Relaxed point defects in DyAl3 (R-3m)

Each is one defect in a periodic cell, named by the atoms that it adds and removes. Nearby atoms may have rearranged, and its site needn't be the most stable one. Unless it was free, the lattice is the bulk crystal's, which may come from another functional.

One interstitial H atom (Al15Dy5H), relaxed in r2SCAN with the lattice free:
21
Lattice="6.1169 0.0254 0.019 3.0364 -5.2881 0.0092 6.0939 3.559 -11.8524" pbc="T T T"
Al 6.011 1.587 -9.624
Al 7.44 -0.753 -9.52
Al 10.864 -0.686 -9.497
Dy 9.106 1.84 -9.442
H 7.216 1.944 -8.297
Dy 9.191 -1.751 -7.231
Al 6.136 -1.587 -7.106
Al 4.58 0.897 -7.072
Al 7.75 0.87 -6.93
Al 7.658 -2.579 -4.756
Al 10.685 -2.558 -4.732
Al 9.201 -0.023 -4.702
Dy 6.128 0.06 -4.611
Dy 6.124 -3.477 -2.365
Al 9.178 -3.256 -2.347
Al 4.412 -0.945 -2.343
Al 7.834 -0.924 -2.333
Dy 3.047 -5.255 -0.018
Al 6.106 -5.242 0.016
Al 1.535 -2.614 -0.007
Al 4.527 -2.581 -0.03
